Relaxed structures: P63/mmc SrCuAs(10-10) on P63/mmc MoTe2(0001)

3 cells of SrCuAs(10-10) on 10 of MoTe2(0001), with [1-21-3] along [5-4-10]; the film is strained by +2.2% and −1.7% in the plane and +0.0% along its normal. The learned potential PET-MAD placed the film on the substrate, for up to three pairs of terminations. DFT then relaxed up to 6 Å on each side of the interface, with the rest of the substrate held and the rest of the film rigid, and the same atoms of each slab alone.

The interface (36 As, 36 Cu, 40 Mo, 36 Sr and 80 Te atoms), relaxed in r2SCAN+rVV10:
228
Lattice="-1.7729 9.2123 0 -10.6375 -6.1415 0 0 0 64" pbc="T T F"
Te -8.87 -5.118 7.159
Te -10.642 -2.047 7.159
Te -7.097 -2.047 7.159
Te -3.551 -2.047 7.159
Te -8.87 1.024 7.159
Te -5.324 1.024 7.159
Te -1.778 1.024 7.159
Te -7.097 4.094 7.159
Te -3.551 4.094 7.159
Te -1.778 7.165 7.159
Mo -10.644 -4.094 8.948
Mo -7.099 -4.094 8.948
Mo -8.871 -1.023 8.948
Mo -5.326 -1.023 8.948
Mo -1.78 -1.023 8.948
Mo -10.644 2.048 8.948
Mo -7.099 2.048 8.948
Mo -3.553 2.048 8.948
Mo -5.326 5.119 8.948
Mo -1.78 5.119 8.948
Te -8.87 -5.118 10.742
Te -10.643 -2.047 10.742
Te -7.098 -2.047 10.742
Te -3.552 -2.047 10.742
Te -8.87 1.024 10.742
Te -5.325 1.024 10.742
Te -1.779 1.024 10.742
Te -7.098 4.094 10.742
Te -3.552 4.094 10.742
Te -1.779 7.165 10.742
Te -10.637 -4.094 14.22
Te -7.092 -4.094 14.22
Te -8.865 -1.024 14.22
Te -5.319 -1.024 14.22
Te -1.773 -1.024 14.22
Te -10.637 2.047 14.22
Te -7.092 2.047 14.22
Te -3.546 2.047 14.22
Te -5.319 5.118 14.22
Te -1.773 5.118 14.22
Mo -8.865 -5.118 16.015
Mo -10.637 -2.047 16.015
Mo -7.092 -2.047 16.015
Mo -3.546 -2.047 16.015
Mo -8.865 1.024 16.015
Mo -5.319 1.024 16.015
Mo -1.773 1.024 16.015
Mo -7.092 4.094 16.015
Mo -3.546 4.094 16.015
Mo -1.773 7.165 16.015
Te -10.637 -4.094 17.81
Te -7.092 -4.094 17.81
Te -8.865 -1.024 17.81
Te -5.319 -1.024 17.81
Te -1.773 -1.024 17.81
Te -10.637 2.047 17.81
Te -7.092 2.047 17.81
Te -3.546 2.047 17.81
Te -5.319 5.118 17.81
Te -1.773 5.118 17.81
Te -8.865 -5.118 21.339
Te -10.637 -2.047 21.339
Te -7.092 -2.047 21.339
Te -3.546 -2.047 21.339
Te -8.865 1.024 21.339
Te -5.319 1.024 21.339
Te -1.773 1.024 21.339
Te -7.092 4.094 21.339
Te -3.546 4.094 21.339
Te -1.773 7.165 21.339
Mo -10.637 -4.094 23.135
Mo -7.092 -4.094 23.135
Mo -8.865 -1.024 23.135
Mo -5.319 -1.024 23.135
Mo -1.773 -1.024 23.135
Mo -10.637 2.047 23.135
Mo -7.092 2.047 23.135
Mo -3.546 2.047 23.135
Mo -5.319 5.118 23.135
Mo -1.773 5.118 23.135
Te -8.865 -5.118 24.93
Te -10.637 -2.047 24.93
Te -7.092 -2.047 24.93
Te -3.546 -2.047 24.93
Te -8.865 1.024 24.93
Te -5.319 1.024 24.93
Te -1.773 1.024 24.93
Te -7.092 4.094 24.93
Te -3.546 4.094 24.93
Te -1.773 7.165 24.93
Te -10.612 -4.076 28.392
Te -7.079 -4.072 28.396
Te -8.86 -1.017 28.405
Te -5.316 -1.028 28.394
Te -10.647 2.057 28.404
Te -7.087 2.052 28.427
Te -3.52 2.053 28.414
Te -5.306 5.121 28.402
Te -1.77 5.113 28.4
Te -3.553 8.182 28.381
Mo -8.845 -5.091 30.193
Mo -10.633 -2.033 30.202
Mo -7.087 -2.034 30.206
Mo -3.551 -2.047 30.194
Mo -8.891 1.013 30.202
Mo -5.286 0.996 30.197
Mo -1.72 1.006 30.183
Mo -7.085 4.135 30.201
Mo -3.536 4.115 30.212
Mo -1.802 7.157 30.182
Te -7.084 2.048 31.907
Te -3.487 2.032 31.943
Te -10.61 -4.08 31.99
Te -7.083 -4.07 32.007
Te -8.861 -1.02 32.016
Te -5.307 -1.029 32.014
Te -10.688 2.059 31.961
Te -5.316 5.133 32.014
Te -1.766 5.13 32.01
Te -3.553 8.18 31.988
Cu -3.016 1.253 34.336
Cu -11.269 3.166 34.281
Cu -7.124 2.212 34.373
As -0.934 0.67 35.32
As -5.079 1.696 35.407
As -9.175 2.787 35.368
Sr -8.926 -3.903 36.448
Sr -3.572 -0.86 36.472
Sr -7.711 0.155 36.499
Sr -11.836 1.179 36.481
Sr -2.419 3.273 36.492
Sr -6.543 4.306 36.491
As -6.244 -2.379 37.674
As -10.38 -1.359 37.669
Cu -0.923 0.686 37.718
As -3.875 5.814 37.673
Cu -5.065 1.707 37.778
Cu -9.192 2.757 37.75
Cu -8.312 -1.873 38.913
As -2.983 1.207 38.943
As -11.269 3.251 38.936
Cu -1.808 5.3 38.916
Cu -5.945 6.327 38.916
As -7.132 2.23 38.955
Sr -10.966 -3.392 40.13
Sr -5.655 -0.345 40.137
Sr -9.789 0.683 40.133
Sr -4.466 3.776 40.136
Sr -8.603 4.802 40.134
Sr -3.288 7.849 40.131
As -8.31 -1.865 41.367
Cu -2.991 1.206 41.367
Cu -7.128 2.229 41.367
Cu -11.265 3.253 41.367
As -1.809 5.3 41.367
As -5.946 6.323 41.367
Cu -6.241 -2.377 42.592
Cu -10.378 -1.353 42.592
As -0.923 0.694 42.592
As -5.059 1.717 42.592
As -9.196 2.741 42.592
Cu -3.877 5.812 42.592
Sr -8.901 -3.912 43.817
Sr -3.582 -0.842 43.817
Sr -7.719 0.182 43.817
Sr -11.856 1.205 43.817
Sr -2.4 3.253 43.817
Sr -6.537 4.276 43.817
As -6.241 -2.377 45.041
As -10.378 -1.353 45.041
Cu -0.923 0.694 45.041
Cu -5.059 1.717 45.041
Cu -9.196 2.741 45.041
As -3.877 5.812 45.041
Cu -8.31 -1.865 46.266
As -2.991 1.206 46.266
As -7.128 2.229 46.266
As -11.265 3.253 46.266
Cu -1.809 5.3 46.266
Cu -5.946 6.323 46.266
Sr -10.969 -3.401 47.491
Sr -5.65 -0.33 47.491
Sr -9.787 0.694 47.491
Sr -4.468 3.764 47.491
Sr -8.605 4.788 47.491
Sr -3.287 7.859 47.491
As -8.31 -1.865 48.715
Cu -2.991 1.206 48.715
Cu -7.128 2.229 48.715
Cu -11.265 3.253 48.715
As -1.809 5.3 48.715
As -5.946 6.323 48.715
Cu -6.241 -2.377 49.94
Cu -10.378 -1.353 49.94
As -0.923 0.694 49.94
As -5.059 1.717 49.94
As -9.196 2.741 49.94
Cu -3.877 5.812 49.94
Sr -8.901 -3.912 51.165
Sr -3.582 -0.842 51.165
Sr -7.719 0.182 51.165
Sr -11.856 1.205 51.165
Sr -2.4 3.253 51.165
Sr -6.537 4.276 51.165
As -6.244 -2.377 52.395
As -10.38 -1.353 52.395
Cu -0.921 0.696 52.384
Cu -5.058 1.72 52.384
Cu -9.194 2.743 52.384
As -3.88 5.812 52.395
Cu -8.312 -1.864 53.605
As -2.99 1.205 53.645
As -7.127 2.229 53.645
As -11.264 3.253 53.645
Cu -1.812 5.301 53.605
Cu -5.948 6.324 53.605
Sr -10.962 -3.425 54.772
Sr -5.654 -0.303 54.771
Sr -9.79 0.721 54.771
Sr -4.461 3.74 54.772
Sr -8.598 4.764 54.772
Sr -3.29 7.886 54.771
As -8.312 -1.867 56.045
As -1.812 5.298 56.045
As -5.948 6.322 56.045
Cu -6.244 -2.379 56.869
Cu -10.381 -1.356 56.869
Cu -3.88 5.809 56.869

The strained slab of P63/mmc SrCuAs(10-10) alone (36 As, 36 Cu and 36 Sr atoms), relaxed in r2SCAN+rVV10:
108
Lattice="-1.7729 9.2123 0 -10.6375 -6.1415 0 0 0 35.84" pbc="T T F"
Cu -2.987 1.209 6.712
Cu -7.124 2.232 6.711
Cu -11.261 3.256 6.712
As -0.919 0.697 7.532
As -5.055 1.72 7.532
As -9.192 2.744 7.532
Sr -8.907 -3.891 8.79
Sr -3.566 -0.856 8.789
Sr -7.702 0.167 8.789
Sr -11.839 1.191 8.79
Sr -2.406 3.274 8.789
Sr -6.543 4.298 8.789
As -6.236 -2.374 9.941
As -10.373 -1.35 9.941
As -3.873 5.815 9.941
Cu -0.918 0.697 9.967
Cu -5.054 1.721 9.967
Cu -9.191 2.744 9.967
Cu -8.305 -1.862 11.189
As -2.986 1.209 11.185
As -7.123 2.232 11.185
As -11.26 3.256 11.185
Cu -1.804 5.303 11.189
Cu -5.941 6.327 11.189
Sr -10.961 -3.392 12.406
Sr -5.648 -0.332 12.406
Sr -9.785 0.691 12.406
Sr -4.461 3.773 12.406
Sr -8.597 4.796 12.406
Sr -3.284 7.856 12.406
As -8.304 -1.862 13.625
Cu -2.986 1.209 13.625
Cu -7.122 2.232 13.625
Cu -11.259 3.256 13.625
As -1.804 5.303 13.625
As -5.941 6.326 13.625
Cu -6.236 -2.374 14.85
Cu -10.373 -1.35 14.85
As -0.917 0.697 14.85
As -5.054 1.72 14.85
As -9.191 2.744 14.85
Cu -3.872 5.815 14.85
Sr -8.895 -3.909 16.075
Sr -3.577 -0.839 16.075
Sr -7.713 0.185 16.075
Sr -11.85 1.209 16.075
Sr -2.395 3.256 16.075
Sr -6.531 4.279 16.075
As -6.236 -2.374 17.299
As -10.373 -1.35 17.299
Cu -0.917 0.697 17.299
Cu -5.054 1.72 17.299
Cu -9.191 2.744 17.299
As -3.872 5.815 17.299
Cu -8.304 -1.862 18.524
As -2.986 1.209 18.524
As -7.122 2.232 18.524
As -11.259 3.256 18.524
Cu -1.804 5.303 18.524
Cu -5.941 6.326 18.524
Sr -10.964 -3.398 19.749
Sr -5.645 -0.327 19.749
Sr -9.782 0.697 19.749
Sr -4.463 3.767 19.749
Sr -8.6 4.791 19.749
Sr -3.281 7.862 19.749
As -8.304 -1.862 20.974
Cu -2.986 1.209 20.974
Cu -7.122 2.232 20.974
Cu -11.259 3.256 20.974
As -1.804 5.303 20.974
As -5.941 6.326 20.974
Cu -6.236 -2.374 22.198
Cu -10.373 -1.35 22.198
As -0.917 0.697 22.198
As -5.054 1.72 22.198
As -9.191 2.744 22.198
Cu -3.872 5.815 22.198
Sr -8.895 -3.909 23.423
Sr -3.577 -0.839 23.423
Sr -7.713 0.185 23.423
Sr -11.85 1.209 23.423
Sr -2.395 3.256 23.423
Sr -6.531 4.279 23.423
Cu -0.915 0.699 24.642
Cu -5.052 1.723 24.642
Cu -9.189 2.746 24.642
As -6.238 -2.374 24.653
As -10.375 -1.35 24.653
As -3.874 5.815 24.653
Cu -8.307 -1.861 25.863
As -2.985 1.208 25.903
As -7.121 2.232 25.903
As -11.258 3.256 25.903
Cu -1.806 5.304 25.863
Cu -5.943 6.327 25.863
Sr -10.957 -3.422 27.03
Sr -5.648 -0.3 27.029
Sr -9.785 0.724 27.029
Sr -4.456 3.743 27.03
Sr -8.593 4.767 27.03
Sr -3.284 7.889 27.029
As -8.307 -1.864 28.303
As -1.806 5.301 28.303
As -5.943 6.325 28.303
Cu -6.239 -2.376 29.127
Cu -10.375 -1.353 29.127
Cu -3.875 5.812 29.127
